Relaxed structures from a DFT study of interstitial H near the interface of amorphous ZrO2 on amorphous Al2O3

They can include metastable forms and reference structures, such as a clean host or a free molecule. Learned potentials proposed many of the starting structures, and made any amorphous part.

A periodic cell (Al52HO158Zr40, charge +1), relaxed in r2SCAN:
251
Lattice="11 0 0 0 11 0 0 0 23.5601" pbc="T T T"
O 0.705 4.5 0.095
Zr 0.005 6.521 0.184
Zr 1.13 9.47 0.287
Zr 4.611 2.244 0.432
O 2.326 0.144 0.474
O 9.597 3.072 0.507
O 3.843 5.358 0.49
O 6.925 7.178 0.525
Zr 8.089 1.783 0.796
O 9.821 8.098 1.033
Zr 4.408 9.999 1.015
Zr 7.902 8.858 1.052
O 4.303 7.732 1.421
O 8.47 10.899 1.4
O 1.348 7.635 1.452
O 0.836 1.905 1.606
O 7.443 4.938 1.57
O 6.186 9.753 1.837
Zr 5.397 5.746 1.895
O 4.293 1.03 1.991
O 4.987 3.639 2.038
Zr 10.975 3.75 2.142
O 10.191 5.704 2.083
O 0.561 9.948 2.225
O 6.912 1.614 2.572
O 3.158 9.811 2.621
Zr 2.001 0.589 2.736
Zr 10.638 8.16 2.922
O 1.655 4.282 2.964
O 8.451 8.97 3.125
Zr 2.949 7.859 3.2
Zr 8.346 5.312 3.354
O 3.95 6.103 3.38
O 6.699 6.683 3.353
Zr 7.355 10.78 3.402
Zr 5.149 2.346 3.611
O 9.51 3.543 3.611
O 1.205 7.006 3.936
O 3.236 1.597 4.096
O 6.964 3.934 4.221
O 8.969 0.646 4.285
O 9.449 6.959 4.305
O 0.922 0.736 4.448
Zr 2.667 4.876 4.532
O 6.126 9.565 4.605
O 4.406 3.871 4.75
O 10.98 9.039 4.811
Zr 7.539 7.907 4.854
Zr 8.333 2.486 5.066
O 3.387 8.444 5.067
O 6.436 1.482 5.17
O 1.678 3.378 5.587
Zr 10.377 10.805 5.56
O 7.577 6.008 5.719
Zr 0.171 7.165 5.781
O 8.557 9.448 5.809
Zr 2.279 1.415 5.958
Zr 5.878 4.735 5.991
O 1.755 5.87 6.125
Zr 4.683 9.497 6.125
O 4.121 0.431 6.276
O 10.038 1.95 6.283
O 10.259 5.463 6.487
O 4.297 5.995 6.506
O 7.758 3.532 6.726
O 6.389 8.138 6.723
O 1.295 10.846 6.766
O 4.941 3.276 7.21
Zr 0.75 4.154 7.241
H 6.224 7.338 7.256
O 1.055 8.05 7.388
Zr 5.787 1.387 7.469
O 7.814 0.787 7.635
Zr 8.507 5.327 7.622
O 9.957 10.449 7.622
Zr 2.925 6.877 7.701
Zr 7.907 9.577 7.733
O 1.636 2.361 7.898
O 3.731 8.762 7.93
O 5.861 10.304 7.882
O 6.441 5.396 7.987
O 8.866 7.547 7.981
Zr 9.565 1.609 8.273
O 10.035 3.745 8.419
O 1.6 5.45 8.547
Zr 0.782 9.847 8.469
O 4.029 0.996 8.867
Zr 5.138 4.232 9.045
O 6.215 2.422 9.239
O 4.141 6.08 9.436
O 0.065 0.766 9.519
Zr 4.347 10.051 9.534
O 8.625 5.564 9.647
O 8.522 9.568 9.686
Zr 2.28 1.783 9.787
O 3.263 3.661 9.775
O 2.233 10.43 9.822
Zr 9.446 7.503 9.999
O 8.965 2.179 10.137
O 5.85 8.51 10.12
O 0.102 8.709 10.053
O 2.331 7.427 10.283
Zr 2.161 5.353 10.516
O 0.865 3.72 10.649
Zr 9.642 4.062 10.655
O 5.832 10.981 10.684
Zr 5.666 1.921 11.146
O 5.644 4.073 11.08
O 10.678 6.085 11.116
Zr 4.541 7.291 11.094
Zr 7.287 9.693 11.27
O 3.736 1.624 11.449
Zr 10.198 0.844 11.469
O 3.735 9.132 11.457
Zr 1.601 8.958 11.59
O 8.427 7.894 11.652
O 1.319 1.433 11.759
O 8.202 0.415 11.988
O 8.286 4.466 12.185
O 3.292 5.931 12.202
O 6.199 6.58 12.236
O 10.215 2.722 12.287
Al 6.562 4.845 12.311
O 10.964 10.105 12.304
Al 0.922 3.17 12.375
Al 2.769 1.223 12.913
Al 10.808 6.291 12.891
O 6.479 2.154 12.982
O 1.177 7.467 13.028
O 0.724 4.791 13.212
Al 7.559 7.377 13.173
O 6.959 9.132 13.229
O 2.137 10.467 13.403
O 2.26 2.903 13.548
Al 8.13 1.375 13.564
O 9.136 6.343 13.711
O 4.278 0.637 13.816
Al 2.787 6.593 13.815
O 9.831 0.746 13.879
O 6.645 4.637 14.073
O 3.593 8.196 14.137
Al 0.336 10.682 14.068
Al 8.435 4.576 14.167
Al 5.628 1.547 14.428
Al 3.605 10.019 14.438
O 8.676 2.845 14.489
O 4.401 5.865 14.663
O 7.039 0.5 14.765
Al 1.551 4.092 14.844
O 6.789 7.312 14.931
Al 6.864 9.733 14.891
O 0.879 1.206 15.07
Al 10.252 2.132 15.102
Al 4.931 7.535 15.192
Al 5.414 4.617 15.321
O 1.968 5.838 15.258
O 10.833 9.647 15.406
O 10.856 3.846 15.497
O 5.194 9.502 15.476
O 5.222 2.817 15.595
O 8.241 9.183 15.848
O 8.443 5.219 15.982
O 3.081 10.808 15.956
Al 8.221 7.31 16.093
Al 2.196 1.341 16.226
O 2.402 3.195 16.173
O 9.993 7.085 16.393
O 9.671 1.23 16.516
Al 9.342 10.428 16.548
Al 10.256 5.194 16.621
Al 0.065 8.457 16.69
O 4.311 7.346 16.85
Al 2.275 6.26 16.997
O 5.854 4.896 17.071
Al 4.344 10.301 17.187
O 1.634 7.927 17.344
Al 5.507 2.398 17.36
O 5.312 0.719 17.508
Al 7.641 4.675 17.517
O 7.25 2.857 17.562
O 0.719 5.523 17.562
O 7.362 7.147 17.672
Al 8.528 1.67 17.75
O 10.351 9.688 17.826
O 8.029 10.993 17.8
O 2.453 1.544 17.938
Al 2.511 3.388 17.965
Al 5.614 7.61 17.988
O 9.571 4.377 18.116
O 3.176 5.176 18.092
O 5.524 9.329 18.205
O 2.968 10.074 18.402
O 4.377 3.15 18.582
Al 4.883 4.967 18.627
Al 2.119 8.663 18.88
Al 6.866 10.259 18.861
O 1.136 3.552 19.135
Al 0.125 5.06 19.232
O 9.146 2.045 19.332
O 7.604 5.123 19.269
O 5.309 6.572 19.347
Al 2.648 0.512 19.443
Al 8.019 6.97 19.441
Al 10.665 10.366 19.431
O 0.821 0.626 19.738
O 9.745 6.858 19.66
O 7.656 8.86 19.662
Al 8.791 3.827 19.773
O 0.674 8.985 19.866
O 1.093 6.222 20.244
O 3.03 7.907 20.165
O 6.674 0.422 20.265
Al 0.938 2.304 20.369
O 5.31 4.411 20.429
O 2.696 2.001 20.479
Al 3.93 3.209 20.578
Al 10.994 7.558 20.631
O 9.415 10.758 20.588
Al 8.244 1.26 20.703
O 10.224 4.234 20.739
O 3.715 10.647 20.765
O 7.8 3.013 21.034
Al 2.677 6.304 21.015
Al 5.757 6.054 21.112
O 7.275 6.976 21.161
Al 3.951 8.903 21.334
Al 5.253 0.295 21.439
O 2.952 4.534 21.356
Al 7.219 8.713 21.358
O 5.019 2.214 21.598
O 5.636 9.372 21.676
Al 6.343 3.441 21.818
O 4.372 6.936 21.88
O 0.397 2.392 22.079
O 0.07 8.08 22.345
Al 9.46 10.6 22.34
O 8.412 0.998 22.487
Al 10.31 3.842 22.535
O 6.396 5.052 22.53
O 8.319 9.276 22.612
O 2.011 6.398 22.747
O 9.377 5.496 22.934
O 3.136 8.882 23.026
Al 2.484 4.545 23.124
O 0.014 10.935 23.05
O 5.121 0.349 23.234
Al 1.256 1.526 23.436
O 2.738 2.774 23.434
O 6.543 2.714 23.5
Al 7.709 5.694 23.497
Al 3.526 7.076 23.494

A periodic cell (Al52HO158Zr40, net moment 1 μB), relaxed in r2SCAN:
251
Lattice="11 0 0 0 11 0 0 0 23.5601" pbc="T T T"
O 0.705 4.501 0.072
Zr 0.019 6.537 0.168
Zr 1.116 9.474 0.303
Zr 4.598 2.238 0.447
O 2.334 0.152 0.459
O 9.586 3.079 0.478
O 3.841 5.356 0.494
O 6.996 7.194 0.509
Zr 8.083 1.794 0.803
O 9.937 8.155 1.024
Zr 4.423 9.985 1.02
Zr 7.988 8.838 1.061
O 1.412 7.607 1.437
O 4.334 7.727 1.432
O 8.502 10.919 1.376
O 0.803 1.887 1.576
O 7.454 4.939 1.58
O 6.234 9.754 1.76
Zr 5.386 5.753 1.935
O 4.322 1.033 2.004
O 4.984 3.644 2.056
Zr 10.957 3.736 2.099
O 10.209 5.716 2.076
O 0.577 9.993 2.18
O 6.943 1.641 2.611
O 3.168 9.834 2.61
Zr 1.995 0.585 2.714
O 1.681 4.193 2.872
Zr 10.794 8.086 2.954
O 8.454 8.972 3.122
Zr 2.932 7.884 3.228
Zr 7.374 10.752 3.343
Zr 8.376 5.352 3.359
O 3.932 6.075 3.377
O 6.712 6.683 3.365
Zr 5.141 2.377 3.64
O 9.523 3.542 3.591
O 1.253 6.758 4.001
O 3.239 1.631 4.094
O 6.998 3.946 4.215
O 8.961 0.622 4.307
O 9.473 6.951 4.338
O 0.934 0.71 4.444
Zr 2.588 4.887 4.448
O 6.112 9.649 4.523
O 4.413 3.951 4.792
O 0.091 8.988 4.847
Zr 7.523 7.937 4.887
Zr 8.368 2.466 5.033
O 3.408 8.474 5.078
O 6.391 1.608 5.251
O 1.653 3.377 5.566
Zr 10.396 10.753 5.556
O 7.573 6.008 5.755
Zr 0.232 7.099 5.775
O 8.618 9.442 5.793
Zr 2.288 1.41 5.943
Zr 5.996 4.615 5.996
Zr 4.75 9.464 6.136
O 4.133 0.431 6.292
O 10.049 1.923 6.281
O 1.929 5.85 6.256
O 10.313 5.405 6.463
O 6.428 8.271 6.647
O 7.8 3.519 6.7
O 4.529 6.22 6.704
O 1.305 10.839 6.777
H 5.262 6.785 7.033
O 4.896 3.279 7.238
Zr 0.785 4.13 7.262
O 1.035 8.036 7.444
Zr 5.758 1.372 7.452
O 7.788 0.757 7.599
Zr 8.542 5.359 7.623
O 9.953 10.445 7.629
Zr 7.85 9.521 7.683
O 1.671 2.35 7.894
Zr 2.812 6.951 7.899
O 6.516 5.255 8.042
O 8.913 7.511 7.966
O 3.695 8.791 7.976
O 5.826 10.321 7.959
Zr 9.522 1.589 8.246
O 10.038 3.728 8.422
Zr 0.763 9.873 8.47
O 1.508 5.444 8.637
O 3.998 0.998 8.907
Zr 5.139 4.208 9.062
O 6.197 2.389 9.254
O 0.056 0.779 9.514
O 4.148 6.042 9.484
Zr 4.326 10.057 9.559
O 8.651 5.569 9.66
O 8.482 9.517 9.659
Zr 2.264 1.776 9.803
O 3.233 3.655 9.82
O 2.206 10.428 9.867
Zr 9.45 7.503 9.994
O 8.954 2.169 10.135
O 5.839 8.505 10.148
O 0.092 8.721 10.068
O 2.331 7.418 10.178
Zr 9.642 4.046 10.639
Zr 2.137 5.321 10.56
O 0.84 3.691 10.668
O 5.798 10.959 10.759
O 5.631 4.057 11.105
O 10.699 6.083 11.121
Zr 4.556 7.272 11.101
Zr 5.644 1.905 11.155
Zr 7.287 9.678 11.26
Zr 10.192 0.841 11.46
O 3.714 1.62 11.471
O 3.701 9.089 11.477
Zr 1.582 8.959 11.577
O 8.435 7.886 11.66
O 1.297 1.423 11.786
O 8.21 0.4 11.988
O 8.29 4.462 12.189
O 3.264 5.975 12.216
O 6.206 6.568 12.241
O 10.19 2.709 12.299
Al 6.57 4.833 12.312
O 10.96 10.102 12.31
Al 0.896 3.153 12.394
Al 2.755 1.221 12.93
Al 10.801 6.289 12.89
O 6.481 2.146 12.985
O 1.166 7.471 13.031
O 0.72 4.788 13.211
Al 7.562 7.373 13.174
O 6.958 9.123 13.23
O 2.131 10.465 13.408
Al 8.13 1.371 13.56
O 2.251 2.906 13.555
O 9.137 6.34 13.717
O 4.267 0.645 13.838
Al 2.771 6.617 13.829
O 9.822 0.736 13.896
O 6.647 4.639 14.074
Al 0.333 10.68 14.068
Al 8.436 4.571 14.162
O 3.577 8.204 14.17
Al 5.628 1.548 14.436
Al 3.595 10.021 14.444
O 8.669 2.84 14.497
O 4.396 5.876 14.67
O 7.04 0.498 14.766
Al 1.549 4.092 14.846
O 6.786 7.31 14.937
Al 6.865 9.733 14.886
O 0.878 1.206 15.07
Al 10.246 2.128 15.106
Al 4.93 7.543 15.203
Al 5.415 4.63 15.318
O 1.96 5.839 15.262
O 10.836 9.645 15.41
O 10.852 3.845 15.493
O 5.197 9.507 15.478
O 5.218 2.835 15.582
O 8.243 9.183 15.842
O 8.44 5.222 15.978
O 3.063 10.792 15.963
Al 8.22 7.311 16.094
Al 2.196 1.335 16.229
O 2.398 3.193 16.175
O 9.992 7.085 16.394
O 9.674 1.23 16.525
Al 9.341 10.429 16.544
Al 10.249 5.192 16.617
Al 0.064 8.458 16.697
O 4.322 7.363 16.862
Al 2.261 6.255 17.002
O 5.855 4.9 17.07
Al 4.351 10.299 17.181
Al 5.499 2.412 17.345
O 1.634 7.925 17.347
O 5.29 0.738 17.452
O 7.245 2.855 17.549
Al 7.643 4.667 17.511
O 0.711 5.519 17.559
Al 8.52 1.669 17.749
O 7.366 7.16 17.676
O 10.344 9.69 17.826
O 8.022 10.991 17.794
O 2.455 1.541 17.939
Al 2.515 3.385 17.967
Al 5.623 7.624 18
O 9.563 4.367 18.102
O 3.177 5.179 18.085
O 5.543 9.347 18.211
O 2.981 10.07 18.402
O 4.378 3.157 18.578
Al 4.885 4.976 18.629
Al 2.132 8.66 18.882
Al 6.898 10.243 18.883
O 1.133 3.551 19.128
Al 0.121 5.064 19.231
O 9.137 2.051 19.326
O 7.604 5.123 19.257
O 5.31 6.579 19.35
Al 2.658 0.506 19.445
Al 8.029 6.964 19.439
Al 10.668 10.367 19.432
O 9.761 6.837 19.633
O 0.831 0.622 19.732
O 7.688 8.854 19.675
Al 8.787 3.83 19.768
O 0.677 8.982 19.848
O 1.111 6.221 20.224
O 3.038 7.911 20.171
O 6.677 0.427 20.256
Al 0.948 2.3 20.361
O 5.312 4.418 20.427
O 2.704 2.003 20.47
Al 3.937 3.212 20.58
Al 0.003 7.549 20.611
O 9.416 10.775 20.578
Al 8.241 1.27 20.704
O 10.22 4.248 20.724
O 3.72 10.645 20.764
O 7.799 3.023 21.033
Al 2.687 6.307 21.021
Al 5.761 6.056 21.123
O 7.283 6.969 21.148
Al 5.258 0.296 21.44
O 2.957 4.533 21.353
Al 7.238 8.702 21.375
Al 3.961 8.9 21.35
O 5.029 2.213 21.583
O 5.653 9.374 21.659
Al 6.344 3.442 21.829
O 4.378 6.937 21.891
O 0.396 2.401 22.059
O 0.068 8.062 22.31
Al 9.465 10.619 22.334
O 8.404 1.007 22.482
Al 10.314 3.856 22.519
O 6.407 5.054 22.531
O 8.354 9.275 22.603
O 2.018 6.397 22.738
O 9.384 5.499 22.926
O 3.154 8.879 23.035
O 0.033 10.948 23.006
Al 2.488 4.544 23.127
O 5.107 0.353 23.227
Al 1.246 1.51 23.416
O 2.735 2.771 23.427
O 6.53 2.714 23.507
Al 7.722 5.68 23.514
Al 3.519 7.079 23.52

A periodic cell (Al52HO158Zr40, net moment 1 μB), relaxed in r2SCAN:
251
Lattice="11 0 0 0 11 0 0 0 23.5601" pbc="T T T"
O 0.704 4.502 0.086
Zr 0.014 6.537 0.179
Zr 1.121 9.476 0.294
Zr 4.601 2.233 0.434
O 2.335 0.153 0.457
O 9.584 3.079 0.49
O 3.834 5.361 0.501
O 6.992 7.199 0.515
Zr 8.085 1.787 0.804
O 9.925 8.149 1.03
Zr 4.43 9.987 1.032
Zr 7.981 8.849 1.07
O 1.409 7.619 1.433
O 4.332 7.729 1.44
O 8.516 10.918 1.387
O 0.812 1.898 1.579
O 7.444 4.945 1.584
O 6.237 9.767 1.778
Zr 5.381 5.748 1.932
O 4.311 1.03 1.989
O 4.985 3.634 2.042
Zr 10.955 3.737 2.127
O 10.2 5.707 2.079
O 0.577 10.005 2.173
O 6.929 1.622 2.593
O 3.171 9.834 2.628
Zr 2 0.587 2.711
O 1.663 4.203 2.925
Zr 10.8 8.117 2.952
O 8.459 8.98 3.127
Zr 2.944 7.89 3.252
Zr 8.367 5.35 3.36
O 3.941 6.07 3.383
O 6.7 6.682 3.387
Zr 7.4 10.763 3.38
Zr 5.154 2.355 3.619
O 9.508 3.555 3.618
O 1.244 6.808 3.99
O 3.266 1.578 4.097
O 6.982 3.96 4.234
O 8.978 0.693 4.3
O 9.462 6.963 4.341
O 0.939 0.736 4.442
Zr 2.613 4.899 4.482
O 6.113 9.629 4.524
O 4.405 3.892 4.752
O 0.079 9.023 4.841
Zr 7.527 7.941 4.892
Zr 8.337 2.506 5.087
O 3.429 8.427 5.125
O 6.426 1.57 5.241
Zr 10.403 10.791 5.541
O 1.707 3.357 5.589
O 7.569 6.013 5.777
Zr 0.194 7.119 5.762
O 8.606 9.504 5.757
Zr 2.324 1.396 5.942
Zr 5.866 4.74 5.97
O 1.806 5.829 6.196
Zr 4.787 9.447 6.159
O 4.169 0.426 6.305
O 10.039 1.976 6.298
O 10.296 5.381 6.446
O 4.364 6.02 6.582
O 6.477 8.285 6.675
O 7.706 3.589 6.782
O 1.315 10.851 6.77
O 4.941 3.311 7.242
Zr 0.805 4.124 7.255
Zr 5.792 1.392 7.448
O 1.071 8.027 7.4
O 7.817 0.788 7.603
Zr 8.599 5.326 7.572
O 9.979 10.444 7.619
Zr 2.938 6.878 7.718
Zr 7.879 9.55 7.666
O 1.67 2.345 7.911
O 8.945 7.518 7.931
O 3.728 8.767 7.972
O 5.856 10.339 7.962
O 6.43 5.496 8.104
H 6.162 6.43 8.075
Zr 9.572 1.583 8.26
O 10.059 3.726 8.42
Zr 0.795 9.816 8.435
O 1.605 5.446 8.59
O 4.006 1.007 8.904
Zr 5.007 4.173 9.102
O 6.183 2.423 9.262
O 0.075 0.768 9.529
O 4.144 6.08 9.463
Zr 4.339 10.052 9.541
O 8.663 5.56 9.614
O 8.489 9.51 9.65
Zr 2.251 1.731 9.798
O 3.209 3.66 9.833
O 2.219 10.419 9.838
Zr 9.456 7.506 9.967
O 8.956 2.163 10.127
O 5.834 8.486 10.144
O 0.093 8.722 10.056
O 2.311 7.434 10.309
Zr 9.632 4.038 10.632
Zr 2.066 5.387 10.567
O 0.819 3.704 10.658
O 5.815 10.955 10.734
O 5.604 4.052 11.108
O 10.72 6.086 11.103
Zr 4.517 7.288 11.119
Zr 5.653 1.891 11.162
Zr 7.289 9.664 11.248
Zr 10.19 0.834 11.465
O 3.718 1.612 11.467
O 3.72 9.131 11.48
O 8.431 7.864 11.636
Zr 1.59 8.973 11.59
O 1.299 1.421 11.783
O 8.202 0.398 11.982
O 8.273 4.463 12.17
O 3.272 5.925 12.222
O 6.189 6.57 12.24
O 10.188 2.706 12.295
Al 6.55 4.836 12.306
O 10.947 10.098 12.316
Al 0.895 3.157 12.381
Al 2.756 1.224 12.929
Al 10.801 6.293 12.885
O 6.477 2.143 12.991
O 1.166 7.468 13.041
O 0.714 4.789 13.203
Al 7.56 7.365 13.161
O 6.976 9.119 13.221
O 2.127 10.465 13.407
Al 8.125 1.366 13.558
O 2.242 2.903 13.552
O 9.135 6.333 13.702
O 4.263 0.645 13.841
Al 2.772 6.598 13.825
O 9.818 0.735 13.893
O 6.643 4.64 14.068
O 3.583 8.194 14.146
Al 0.327 10.678 14.071
Al 8.43 4.569 14.154
Al 5.626 1.543 14.444
Al 3.595 10.015 14.439
O 8.666 2.84 14.489
O 4.394 5.873 14.676
O 7.039 0.491 14.763
Al 1.546 4.083 14.844
O 6.787 7.31 14.93
Al 6.866 9.724 14.88
O 0.873 1.201 15.072
Al 10.242 2.126 15.103
Al 4.929 7.541 15.197
Al 5.417 4.629 15.319
O 1.958 5.829 15.26
O 10.831 9.643 15.412
O 10.849 3.842 15.49
O 5.195 9.501 15.464
O 5.218 2.838 15.581
O 8.24 9.18 15.845
O 8.436 5.22 15.973
O 3.055 10.777 15.961
Al 8.216 7.309 16.093
Al 2.193 1.326 16.23
O 2.395 3.184 16.174
O 9.989 7.082 16.389
O 9.667 1.229 16.521
Al 9.337 10.427 16.546
Al 10.245 5.188 16.614
Al 0.06 8.456 16.696
O 4.324 7.37 16.858
Al 2.253 6.248 17
O 5.855 4.899 17.07
Al 4.347 10.294 17.178
Al 5.496 2.413 17.343
O 1.631 7.92 17.346
O 5.279 0.74 17.427
Al 7.642 4.664 17.51
O 7.241 2.852 17.55
O 0.705 5.516 17.559
O 7.366 7.157 17.676
Al 8.518 1.667 17.75
O 10.342 9.688 17.827
O 8.021 10.989 17.797
O 2.451 1.535 17.94
Al 2.513 3.379 17.966
Al 5.623 7.625 17.999
O 9.558 4.362 18.099
O 3.175 5.176 18.079
O 5.547 9.349 18.207
O 2.981 10.066 18.404
O 4.375 3.155 18.578
Al 4.882 4.975 18.628
Al 2.13 8.656 18.882
Al 6.904 10.234 18.888
O 1.13 3.549 19.127
Al 0.118 5.063 19.234
O 9.137 2.049 19.327
O 7.602 5.12 19.258
O 5.307 6.579 19.349
Al 2.655 0.504 19.448
Al 8.028 6.957 19.441
Al 10.667 10.364 19.433
O 9.761 6.83 19.634
O 0.828 0.621 19.736
O 7.691 8.845 19.678
Al 8.786 3.827 19.769
O 0.674 8.978 19.848
O 1.111 6.22 20.225
O 3.037 7.91 20.174
O 6.676 0.425 20.254
Al 0.944 2.301 20.364
O 5.309 4.418 20.427
O 2.702 2.003 20.469
Al 3.933 3.212 20.583
Al 0.001 7.546 20.614
O 9.413 10.77 20.577
Al 8.24 1.268 20.705
O 10.218 4.245 20.728
O 3.717 10.644 20.766
O 7.795 3.02 21.029
Al 2.684 6.307 21.026
Al 5.755 6.056 21.125
O 7.281 6.963 21.152
Al 5.258 0.29 21.438
O 2.955 4.534 21.357
Al 7.239 8.696 21.379
Al 3.96 8.898 21.352
O 5.027 2.211 21.584
O 5.653 9.369 21.649
Al 6.344 3.442 21.829
O 4.374 6.936 21.896
O 0.396 2.405 22.064
O 0.063 8.062 22.313
Al 9.465 10.615 22.335
O 8.406 1.004 22.482
Al 10.312 3.856 22.531
O 6.401 5.054 22.536
O 8.349 9.276 22.608
O 2.014 6.398 22.741
O 9.38 5.498 22.93
O 3.156 8.881 23.037
O 0.033 10.95 23.002
Al 2.484 4.546 23.131
O 5.114 0.343 23.224
Al 1.247 1.516 23.419
O 2.736 2.773 23.424
O 6.535 2.711 23.502
Al 7.717 5.686 23.515
Al 3.512 7.084 23.527
